Relaxed point defects in Mg2GeSe4 (I-4)

Each is one defect in a periodic cell, named by the atoms that it adds and removes. Nearby atoms may have rearranged, and its site needn't be the most stable one. Unless it was free, the lattice is the bulk crystal's, which may come from another functional.

Se in place of one Mg atom (Ge8Mg15Se33, charge +1, atomic moments summing to 0.6 μB), relaxed in r2SCAN+rVV10:
56
Lattice="-11.2943 0 0 0 -11.2943 0 -5.6471 -5.6471 11.3164" pbc="T T T"
Mg -11.189 -5.617 0.009
Mg -5.659 -5.601 0.014
Ge -8.47 -2.8 0.001
Ge -2.801 -2.826 0.007
Se -9.517 -10.002 1.359
Se -4.007 -9.906 1.487
Se -7.271 -7.022 1.47
Se -1.66 -6.998 1.477
Se -3.974 -4.285 1.484
Se -9.622 -4.236 1.503
Se -7.262 -1.373 1.471
Se -1.623 -1.377 1.465
Se -11.538 -8.792 2.479
Mg -5.653 -8.468 2.849
Mg -5.65 -2.852 2.841
Mg -11.294 -2.812 2.842
Se -9.869 -12.454 4.197
Se -4.235 -12.491 4.204
Se -7.093 -10.09 4.199
Se -4.23 -6.812 4.192
Se -9.844 -6.749 4.184
Se -7.115 -4.466 4.212
Se -12.733 -4.433 4.204
Se -12.881 -10.224 4.272
Mg -8.496 -8.449 5.647
Mg -8.466 -14.085 5.673
Mg -2.846 -14.125 5.675
Ge -11.29 -11.322 5.713
Ge -5.657 -11.275 5.671
Mg -2.839 -8.397 5.692
Ge -11.284 -5.604 5.675
Ge -5.665 -5.648 5.684
Se -6.822 -12.723 7.146
Se -10.129 -9.831 7.128
Se -4.454 -9.838 7.125
Se -12.443 -7.082 7.131
Se -6.846 -7.098 7.142
Se -4.475 -4.211 7.146
Se -12.497 -12.756 7.16
Se -10.094 -4.174 7.151
Mg -14.115 -11.268 8.484
Mg -8.463 -11.269 8.468
Mg -14.105 -5.653 8.469
Mg -8.46 -5.634 8.489
Se -12.619 -15.323 9.81
Se -15.534 -12.939 9.843
Se -9.932 -12.872 9.845
Se -12.685 -9.634 9.85
Se -15.548 -7.281 9.826
Se -9.878 -7.297 9.841
Se -7.039 -15.258 9.858
Se -7.016 -9.697 9.883
Ge -14.018 -14.083 11.253
Ge -8.546 -14.126 11.281
Mg -11.259 -5.674 11.313
Mg -5.672 -5.668 11.269

Se in place of one Mg atom (Ge8Mg15Se33, charge -1, atomic moments summing to 0.6 μB), loosely relaxed in r2SCAN+rVV10:
56
Lattice="-11.2943 0 0 0 -11.2943 0 -5.6471 -5.6471 11.3164" pbc="T T T"
Mg -11.302 -5.646 0.042
Se -11.162 -11.522 0.983
Se -3.994 -9.916 1.345
Se -1.659 -7.096 1.388
Se -7.193 -6.973 1.446
Se -4.157 -4.369 1.447
Se -7.266 -1.405 1.42
Se -9.651 -4.241 1.467
Se -9.329 -9.814 1.63
Se -1.984 -1.591 1.616
Mg -11.343 -8.602 2.684
Mg -11.148 -2.559 2.697
Mg -5.558 -8.46 2.754
Mg -5.688 -2.842 2.834
Se -9.97 -6.904 4.116
Se -12.608 -4.312 4.091
Se -4.253 -12.482 4.186
Se -12.716 -10.167 4.19
Se -7.024 -10.038 4.165
Se -4.17 -6.822 4.166
Se -7.117 -4.459 4.225
Se -9.736 -12.492 4.36
Mg -14.094 -8.483 5.625
Mg -8.5 -8.442 5.584
Ge -5.641 -5.67 5.638
Ge -11.332 -5.63 5.591
Mg -2.795 -2.826 5.585
Ge -11.264 -11.3 5.699
Ge -5.649 -11.252 5.671
Mg -8.417 -14.173 5.83
Se -12.495 -12.751 7.124
Se -10.1 -9.806 7.124
Se -4.422 -9.82 7.123
Se -6.833 -7.124 7.084
Se -12.545 -7.041 7.086
Se -10.097 -4.315 7.13
Se -4.44 -4.208 7.068
Se -6.761 -12.704 7.19
Mg -14.132 -11.304 8.457
Mg -8.477 -11.29 8.458
Mg -14.193 -5.653 8.516
Mg -8.409 -5.679 8.519
Se -7.088 -15.139 9.619
Se -12.685 -15.313 9.799
Se -9.996 -12.855 9.763
Se -12.725 -9.617 9.761
Se -9.933 -7.313 9.786
Se -15.533 -12.908 9.874
Se -7.064 -9.687 9.869
Se -15.633 -7.246 9.92
Ge -8.5 -14.112 11.133
Mg -11.364 -11.254 11.198
Ge -14.031 -14.056 11.298
Ge -8.607 -8.589 11.289
Ge -14.145 -8.467 11.273
Mg -11.295 -5.668 11.259

Se in place of one Mg atom (Ge8Mg15Se33, charge -3, atomic moments summing to 0.6 μB), loosely relaxed in r2SCAN+rVV10:
56
Lattice="-11.2943 0 0 0 -11.2943 0 -5.6471 -5.6471 11.3164" pbc="T T T"
Ge -2.72 -2.794 0.026
Mg -11.264 -11.046 0.188
Mg -11.283 -5.769 0.153
Se -4.102 -9.861 1.299
Se -7.169 -6.938 1.27
Se -4.046 -4.233 1.378
Se -7.308 -1.385 1.382
Se -9.676 -9.602 1.538
Se -1.714 -7.056 1.462
Se -9.652 -4.225 1.458
Se -1.595 -1.33 1.513
Mg -5.612 -8.372 2.704
Mg -5.739 -2.87 2.743
Mg -11.208 -2.737 2.896
Se -12.496 -9.502 3.468
Se -7.12 -9.965 4.045
Se -10.002 -6.731 4.031
Se -9.575 -12.555 4.136
Se -4.388 -12.475 4.087
Se -4.157 -6.823 4.128
Se -7.065 -4.52 4.146
Se -12.736 -4.287 4.221
Se -12.819 -11.141 5.133
Mg -13.879 -8.554 5.367
Mg -8.627 -8.352 5.444
Ge -5.725 -11.164 5.545
Mg -14.108 -13.901 5.642
Ge -5.61 -5.694 5.603
Ge -11.254 -5.59 5.584
Mg -8.373 -2.889 5.652
Ge -10.802 -11.84 6.199
Se -4.459 -9.746 6.952
Se -6.893 -7.118 7.006
Se -12.505 -7.048 7.025
Se -4.476 -4.189 7.025
Se -6.785 -12.647 7.069
Se -10.054 -4.198 7.135
Se -9.922 -9.727 7.168
Se -12.677 -13.095 7.573
Mg -14.213 -11.264 8.364
Mg -8.417 -5.659 8.446
Mg -14.161 -5.643 8.391
Mg -8.312 -11.142 8.478
Se -9.844 -12.83 9.677
Se -12.798 -9.554 9.715
Se -12.697 -15.437 9.832
Se -7.045 -15.291 9.827
Se -9.817 -7.293 9.845
Se -15.564 -12.868 9.851
Se -15.664 -7.11 9.889
Se -6.871 -9.65 9.958
Mg -11.271 -11.198 11.077
Ge -14.222 -8.417 11.245
Ge -14.093 -14.128 11.271
Ge -8.487 -14.014 11.253
Mg -11.299 -5.701 11.254

Mg in place of one Se atom (Ge8Mg17Se31, charge +2), loosely relaxed in r2SCAN+rVV10:
56
Lattice="-11.2943 0 0 0 -11.2943 0 -5.6471 -5.6471 11.3164" pbc="T T T"
Ge -8.535 -8.546 0.047
Ge -2.774 -2.943 0.016
Ge -8.46 -2.757 0.016
Mg -5.636 -5.804 0.06
Mg -11.214 -5.629 0.221
Se -3.963 -10.044 1.384
Se -4.017 -4.335 1.448
Se -7.19 -1.364 1.404
Se -1.656 -1.401 1.404
Se -9.696 -10.03 1.483
Se -7.304 -7.129 1.521
Se -1.678 -7.115 1.456
Se -9.585 -4.127 1.571
Mg -5.556 -8.581 2.716
Mg -11.399 -8.632 2.813
Mg -5.635 -2.851 2.814
Mg -11.228 -2.601 2.942
Se -9.971 -6.847 4.038
Se -4.202 -12.47 4.12
Se -7.076 -10.132 4.103
Se -4.235 -6.82 4.091
Se -12.713 -4.391 4.088
Se -7.096 -4.46 4.19
Se -12.746 -10.187 4.275
Se -9.878 -12.294 4.434
Mg -7.969 -7.979 5.084
Mg -2.944 -8.543 5.504
Ge -11.29 -5.592 5.53
Mg -8.517 -14.089 5.641
Mg -14.023 -14.021 5.61
Ge -5.625 -11.289 5.6
Ge -5.567 -5.574 5.621
Ge -11.254 -11.009 6.006
Se -6.734 -12.83 7.026
Se -12.585 -7.08 6.957
Se -4.5 -9.856 7.104
Se -6.744 -7.066 7.081
Se -10.152 -4.255 7.092
Se -4.342 -4.176 7.063
Se -12.497 -12.719 7.209
Mg -11.18 -8.977 8.031
Mg -14.286 -11.448 8.44
Mg -8.445 -5.667 8.366
Mg -14.106 -5.618 8.495
Mg -8 -11.705 8.85
Se -9.852 -7.387 9.736
Se -7.035 -15.353 9.758
Se -12.705 -15.275 9.841
Se -9.921 -13 9.8
Se -15.509 -7.324 9.771
Se -12.771 -9.892 9.894
Se -6.918 -9.699 9.882
Se -15.655 -12.948 9.979
Mg -11.29 -5.651 11.2
Mg -5.648 -5.695 11.237
Ge -8.457 -14.206 11.275

Mg in place of one Se atom (Ge8Mg17Se31, charge +4), loosely relaxed in r2SCAN+rVV10:
56
Lattice="-11.2943 0 0 0 -11.2943 0 -5.6471 -5.6471 11.3164" pbc="T T T"
Ge -8.475 -8.522 0.033
Mg -5.653 -11.206 0.065
Mg -11.19 -5.66 0.123
Ge -2.724 -2.941 0.084
Ge -8.471 -2.803 0.061
Mg -5.52 -5.838 0.173
Se -9.634 -10.037 1.425
Se -1.652 -7.079 1.436
Se -1.56 -1.413 1.43
Se -3.867 -10.045 1.488
Se -3.958 -4.312 1.529
Se -7.228 -1.395 1.459
Se -7.26 -7.15 1.574
Se -9.509 -4.308 1.55
Mg -11.292 -8.573 2.665
Mg -11.262 -2.893 2.744
Mg -5.523 -8.634 2.751
Mg -5.645 -2.869 2.835
Se -10.029 -6.783 3.99
Se -9.868 -12.42 4.109
Se -12.84 -10.06 4.119
Se -7.141 -10.076 4.135
Se -4.235 -6.823 4.125
Se -12.797 -4.405 4.137
Se -4.245 -12.463 4.156
Se -7.07 -4.538 4.214
Mg -7.802 -7.649 4.805
Ge -11.688 -11.649 5.259
Ge -11.309 -5.576 5.525
Ge -5.71 -11.278 5.603
Mg -3.064 -8.538 5.606
Mg -8.551 -2.884 5.602
Mg -2.893 -2.817 5.626
Ge -5.542 -5.596 5.705
Se -12.665 -7.047 6.93
Se -6.858 -12.824 6.974
Se -12.408 -12.755 7.136
Se -6.76 -7.116 7.065
Se -10.17 -4.258 7.101
Se -4.549 -9.9 7.15
Se -4.425 -4.149 7.181
Mg -8.343 -5.583 8.326
Mg -14.227 -11.391 8.417
Mg -14.116 -5.57 8.554
Mg -11.412 -8.33 8.652
Mg -7.969 -11.738 8.922
Se -12.629 -15.254 9.849
Se -6.973 -15.297 9.783
Se -9.907 -13.018 9.849
Se -15.463 -7.382 9.762
Se -15.56 -12.952 9.906
Se -6.929 -9.661 9.871
Se -9.706 -7.121 9.947
Se -12.717 -9.959 9.995
Mg -5.604 -5.716 11.199
Ge -8.428 -14.217 11.304

Mg in place of one Se atom (Ge8Mg17Se31, charge +3, atomic moments summing to 0.5 μB), loosely relaxed in r2SCAN+rVV10:
56
Lattice="-11.2943 0 0 0 -11.2943 0 -5.6471 -5.6471 11.3164" pbc="T T T"
Ge -2.74 -2.96 0.048
Ge -8.462 -2.77 0.048
Ge -8.52 -8.552 0.08
Mg -5.566 -5.841 0.13
Mg -11.193 -5.642 0.224
Se -3.886 -10.078 1.409
Se -1.685 -7.109 1.437
Se -7.203 -1.364 1.433
Se -1.605 -1.415 1.403
Se -9.69 -10.05 1.48
Se -3.993 -4.323 1.494
Se -7.259 -7.168 1.586
Se -9.532 -4.205 1.586
Mg -5.493 -8.659 2.726
Mg -11.397 -8.626 2.752
Mg -5.646 -2.853 2.825
Mg -11.261 -2.746 2.861
Se -10.044 -6.803 3.966
Se -4.231 -12.454 4.134
Se -7.111 -10.076 4.123
Se -4.253 -6.819 4.11
Se -12.791 -4.403 4.11
Se -12.859 -10.141 4.199
Se -7.082 -4.497 4.217
Se -9.894 -12.365 4.253
Mg -7.781 -7.645 4.735
Ge -11.311 -5.579 5.506
Mg -2.802 -14.035 5.609
Ge -5.681 -11.269 5.598
Mg -3.026 -8.53 5.569
Mg -8.563 -2.813 5.605
Ge -11.41 -11.243 5.711
Ge -5.544 -5.569 5.686
Se -12.63 -7.063 6.935
Se -6.798 -12.835 6.981
Se -6.779 -7.098 7.022
Se -4.535 -9.883 7.142
Se -10.175 -4.257 7.082
Se -4.357 -4.151 7.131
Se -12.482 -12.757 7.205
Mg -8.396 -5.627 8.313
Mg -14.276 -11.442 8.443
Mg -11.294 -8.667 8.353
Mg -14.088 -5.589 8.535
Mg -7.919 -11.77 8.928
Se -6.997 -15.334 9.746
Se -9.908 -13.014 9.813
Se -15.473 -7.352 9.761
Se -9.772 -7.273 9.822
Se -12.67 -15.251 9.875
Se -6.897 -9.696 9.894
Se -15.615 -12.95 9.991
Se -12.753 -9.948 9.967
Mg -5.623 -5.713 11.205
Ge -8.436 -14.225 11.267
Mg -11.285 -5.626 11.273

Ge in place of one Se atom (Ge9Mg16Se31, charge -2), loosely relaxed in r2SCAN+rVV10:
56
Lattice="-11.2943 0 0 0 -11.2943 0 -5.6471 -5.6471 11.3164" pbc="T T T"
Mg -5.718 -11.314 0.047
Ge -2.812 -8.566 0.107
Mg -11.152 -0.078 0.06
Mg -11.278 -5.628 0.18
Se -7.17 -6.912 1.319
Se -4.082 -4.235 1.373
Se -7.335 -1.408 1.415
Se -9.601 -9.813 1.502
Se -1.646 -1.344 1.491
Se -4.093 -9.954 1.557
Se -1.659 -7.082 1.551
Se -9.763 -4.261 1.63
Mg -5.747 -2.806 2.745
Mg -5.734 -8.431 2.832
Mg -11.334 -8.526 2.923
Mg -11.339 -2.801 2.863
Se -4.334 -12.457 4.125
Se -12.812 -4.459 4.14
Se -9.918 -12.436 4.158
Se -12.8 -10.142 4.228
Se -4.258 -6.852 4.215
Se -9.904 -6.821 4.191
Se -7.109 -4.461 4.176
Se -7.191 -9.96 4.324
Mg -2.997 -2.859 5.539
Mg -8.501 -14.045 5.574
Ge -11.333 -5.581 5.622
Ge -5.696 -11.243 5.655
Mg -14.116 -8.476 5.672
Ge -5.698 -5.652 5.67
Ge -11.327 -11.336 5.78
Mg -8.709 -8.366 5.872
Se -12.637 -12.957 6.987
Se -6.802 -12.773 7.085
Se -4.441 -9.876 7.146
Se -12.487 -7.021 7.107
Se -10.075 -4.168 7.079
Se -4.494 -4.225 7.123
Se -6.873 -7.065 7.156
Ge -10.116 -10.012 7.383
Mg -13.935 -11.297 8.361
Mg -14.163 -5.66 8.517
Mg -8.389 -5.521 8.5
Mg -8.345 -11.414 8.611
Se -11.989 -9.762 9.031
Se -12.71 -15.299 9.853
Se -9.791 -13.073 9.858
Se -15.487 -12.737 9.87
Se -6.978 -9.683 9.939
Se -15.527 -7.283 9.856
Se -9.819 -7.14 9.863
Se -6.93 -15.326 9.984
Mg -11.209 -11.243 11.001
Ge -13.988 -8.764 11.198
Ge -14.106 -14.033 11.296
Ge -8.445 -8.427 11.314

Ge in place of one Se atom (Ge9Mg16Se31, charge -1, atomic moments summing to 0.5 μB), loosely relaxed in r2SCAN+rVV10:
56
Lattice="-11.2943 0 0 0 -11.2943 0 -5.6471 -5.6471 11.3164" pbc="T T T"
Mg -5.73 -11.296 0.036
Ge -2.816 -2.757 0.023
Mg -11.158 -0.075 0.037
Ge -2.787 -8.545 0.066
Mg -11.265 -5.604 0.147
Se -7.21 -6.928 1.358
Se -4.055 -4.223 1.426
Se -7.336 -1.393 1.43
Se -4.082 -9.925 1.505
Se -9.607 -9.837 1.49
Se -1.654 -7.056 1.516
Se -1.638 -1.33 1.494
Se -9.728 -4.254 1.602
Mg -5.718 -8.429 2.819
Mg -11.313 -2.794 2.844
Mg -5.755 -2.802 2.765
Mg -11.325 -8.511 2.875
Se -4.317 -12.47 4.137
Se -12.745 -4.504 4.124
Se -9.936 -12.395 4.176
Se -12.853 -10.101 4.161
Se -4.273 -6.821 4.201
Se -7.132 -4.452 4.189
Se -7.149 -9.993 4.304
Se -9.863 -6.916 4.25
Mg -2.963 -2.904 5.503
Mg -8.53 -14.044 5.581
Mg -2.858 -8.451 5.65
Ge -11.295 -5.622 5.631
Ge -11.449 -11.312 5.697
Ge -5.668 -11.258 5.666
Ge -5.705 -5.634 5.676
Mg -8.545 -8.425 5.867
Se -12.625 -12.956 6.965
Se -6.869 -12.723 7.094
Se -12.477 -7.062 7.097
Se -10.081 -4.189 7.091
Se -4.48 -4.208 7.112
Se -4.423 -9.884 7.153
Se -6.834 -7.065 7.193
Ge -10.29 -9.962 7.38
Mg -13.965 -11.352 8.379
Mg -14.151 -5.659 8.506
Mg -8.408 -5.546 8.511
Mg -8.33 -11.344 8.661
Se -12.025 -9.843 9.169
Se -12.709 -15.282 9.837
Se -9.806 -13.039 9.839
Se -6.932 -15.326 9.947
Se -15.514 -12.772 9.87
Se -6.984 -9.62 9.932
Se -15.501 -7.292 9.853
Se -9.854 -7.16 9.868
Mg -11.183 -11.3 11.135
Ge -13.958 -8.726 11.2
Ge -14.114 -14.048 11.297

Ge in place of one Mg atom (Ge17Mg31Se64, charge +2), relaxed in r2SCAN+rVV10:
112
Lattice="11.2943 11.2943 0 -11.2943 11.2943 0 0 11.2943 11.3164" pbc="T T T"
Ge 2.849 2.92 0.015
Mg 0.06 5.719 0.017
Mg -5.618 11.276 0.013
Mg 0.001 11.304 0.004
Ge 8.454 14.008 0.018
Mg -0.008 16.928 0.004
Mg 5.613 16.954 0.014
Mg -0.065 22.512 0.014
Se -4 7.019 1.455
Se 1.65 7.073 1.494
Se -7.301 9.918 1.46
Se -1.648 9.922 1.471
Se 4.011 9.92 1.485
Se 7.262 12.649 1.516
Se -3.999 12.677 1.459
Se 1.633 12.68 1.471
Se -7.274 15.587 1.518
Se -1.645 15.558 1.477
Se 3.988 15.56 1.467
Se -4.022 18.32 1.479
Se 1.637 18.314 1.464
Se -1.658 21.167 1.5
Se -1.556 4.191 1.583
Se -9.743 12.748 1.572
Ge -0.001 2.821 2.82
Mg -5.645 8.472 2.826
Mg 0.005 8.519 2.827
Mg 5.647 8.474 2.829
Mg -5.601 14.117 2.829
Mg 0.001 14.122 2.828
Mg 5.603 14.128 2.831
Mg -0.004 19.725 2.826
Se -1.466 6.851 4.141
Se -9.933 15.667 4.07
Se 1.476 21.39 4.133
Se -1.356 23.866 4.087
Se -4.195 10.102 4.17
Se 1.447 10.126 4.188
Se -7.043 12.465 4.157
Se -1.434 12.481 4.184
Se 4.2 12.477 4.19
Se -4.19 15.761 4.185
Se 1.445 15.758 4.179
Se 7.053 15.773 4.159
Se -7.093 18.113 4.198
Se -1.436 18.113 4.195
Se 4.205 18.136 4.177
Se -4.194 21.413 4.198
Mg 2.834 8.498 5.638
Mg -8.4 14.056 5.635
Mg 8.391 14.178 5.644
Ge 11.192 16.959 5.639
Mg -2.842 19.73 5.643
Ge 0.106 22.559 5.641
Ge -5.624 11.278 5.655
Ge -0.003 11.3 5.657
Ge 5.635 11.297 5.657
Mg -2.815 14.113 5.652
Mg 2.81 14.122 5.652
Ge -5.634 16.928 5.657
Ge 0.009 16.93 5.658
Ge 5.627 16.953 5.658
Mg 2.833 19.751 5.663
Mg 8.455 19.778 5.663
Se -1.214 21.208 7.049
Se -1.179 9.846 7.122
Se -4.454 12.73 7.128
Se 1.172 12.746 7.132
Se -6.856 15.497 7.105
Se -1.18 15.491 7.127
Se 4.443 15.509 7.124
Se -10.094 18.322 7.053
Se -4.472 18.369 7.148
Se 1.171 18.393 7.128
Se 6.831 18.376 7.125
Se -6.835 21.157 7.14
Se 4.45 21.159 7.118
Se -4.456 24.031 7.117
Se 1.199 24.054 7.099
Se -1.208 26.771 7.098
Mg -2.818 11.282 8.472
Mg 2.797 11.301 8.469
Mg -2.796 16.938 8.472
Mg 8.455 16.941 8.499
Mg 2.819 16.964 8.473
Mg -2.817 22.618 8.503
Mg 2.842 22.6 8.5
Mg 2.818 28.212 8.5
Se -7.035 18.582 9.824
Se 4.261 18.577 9.847
Se -4.247 20.945 9.829
Se 1.395 20.966 9.85
Se -1.368 24.237 9.839
Se 4.279 24.24 9.844
Se -4.267 26.59 9.85
Se 1.377 26.589 9.844
Se -1.385 29.862 9.844
Se -1.353 12.915 9.868
Se -4.195 15.324 9.928
Se 1.366 15.321 9.875
Se -1.373 18.564 9.859
Se -9.909 20.966 9.863
Se 7.043 20.958 9.853
Se -7.086 24.203 9.916
Mg 5.658 16.955 11.308
Ge -2.813 19.771 11.314
Ge 2.841 19.784 11.315
Mg 5.63 22.576 11.309
Ge -2.812 25.414 11.314
Ge 2.817 25.403 11.314
Ge -2.836 31.035 11.315
Ge 2.819 31.042 11.313

One Mg vacancy (Ge16Mg31Se64, charge -2), relaxed in r2SCAN+rVV10:
111
Lattice="11.2943 11.2943 0 -11.2943 11.2943 0 0 11.2943 11.3164" pbc="T T T"
Mg -0.017 5.603 0.006
Ge -2.821 8.465 0.007
Ge 2.829 14.117 0.006
Mg 0.014 16.986 0.009
Ge -8.47 14.085 0.071
Mg 5.645 16.942 0.056
Ge -2.815 19.793 0.066
Se -7.274 9.875 1.447
Se -9.608 12.634 1.439
Se 7.266 12.716 1.433
Se -7.224 15.602 1.442
Se -4.076 18.286 1.431
Se -1.693 21.252 1.446
Se -1.662 4.257 1.476
Se -3.991 7.037 1.498
Se 1.612 7.042 1.451
Se -1.626 9.909 1.473
Se 4.027 9.902 1.454
Se -4.033 12.69 1.451
Se 1.615 12.685 1.465
Se -1.622 15.552 1.457
Se 3.986 15.552 1.503
Se 1.657 18.331 1.477
Mg 0.032 2.751 2.69
Mg -0.023 19.85 2.689
Mg -5.642 8.487 2.818
Mg 0.002 8.472 2.843
Mg -5.655 14.142 2.818
Mg -0.002 14.126 2.843
Mg 5.648 14.107 2.816
Mg -5.631 19.753 2.816
Se -9.895 15.728 4.142
Se -1.385 18.165 4.146
Se -1.438 6.855 4.211
Se -4.206 10.093 4.209
Se 1.429 10.092 4.225
Se -7.071 12.468 4.171
Se -1.422 12.501 4.232
Se 4.218 12.501 4.217
Se -4.197 15.735 4.213
Se 1.444 15.736 4.205
Se 7.082 15.75 4.176
Se 4.23 18.134 4.187
Se -7.086 18.161 4.22
Se -4.207 21.425 4.156
Se 1.447 21.399 4.15
Se -1.427 23.782 4.157
Mg -8.482 14.12 5.594
Mg 8.484 14.106 5.623
Ge -11.276 16.936 5.647
Ge -0.015 16.944 5.646
Mg -2.817 19.769 5.588
Mg 2.808 19.772 5.623
Ge 0.005 22.585 5.611
Ge -5.639 11.308 5.671
Ge 0.001 11.293 5.706
Mg -2.825 14.111 5.722
Mg 2.811 14.103 5.692
Ge -5.643 16.944 5.659
Ge 5.652 16.934 5.658
Mg -8.474 19.777 5.726
Mg 8.476 19.778 5.692
Ge -5.647 22.569 5.67
Se -6.865 15.504 7.098
Se -1.177 15.515 7.149
Se 4.45 15.516 7.133
Se -4.437 18.393 7.104
Se 1.201 18.377 7.107
Se 6.835 18.367 7.138
Se -1.212 21.167 7.085
Se 4.437 21.151 7.106
Se -4.443 24.031 7.112
Se 1.202 24.016 7.091
Se -1.21 26.803 7.1
Se -1.202 9.863 7.158
Se -4.435 12.692 7.173
Se 1.185 12.735 7.166
Se -10.129 18.378 7.157
Se -6.874 21.202 7.172
Mg -2.841 16.938 8.499
Mg 2.812 16.947 8.5
Mg -8.453 16.961 8.502
Mg -2.827 22.592 8.476
Mg 2.827 22.594 8.475
Mg -2.81 28.237 8.5
Mg -8.552 22.568 8.63
Mg 8.543 22.62 8.624
Se 4.265 18.605 9.808
Se 7.039 20.927 9.841
Se 1.393 20.966 9.849
Se -1.38 24.214 9.842
Se -7.031 24.25 9.837
Se -4.252 26.576 9.818
Se -1.339 12.985 9.865
Se 1.427 15.318 9.879
Se -4.301 15.37 9.877
Se -6.982 18.523 9.875
Se -1.386 18.565 9.858
Se -9.949 20.897 9.88
Se -4.249 20.97 9.866
Se 4.26 24.211 9.854
Se 1.4 26.618 9.864
Se -1.415 29.86 9.872
Ge -2.793 14.111 11.243
Mg 5.644 16.941 11.256
Ge -8.496 19.764 11.252
Ge 2.83 19.759 11.308
Mg -5.694 22.602 11.308
Mg -0.002 22.587 11.315
Mg 5.688 22.575 11.303
Ge -2.822 25.41 11.31
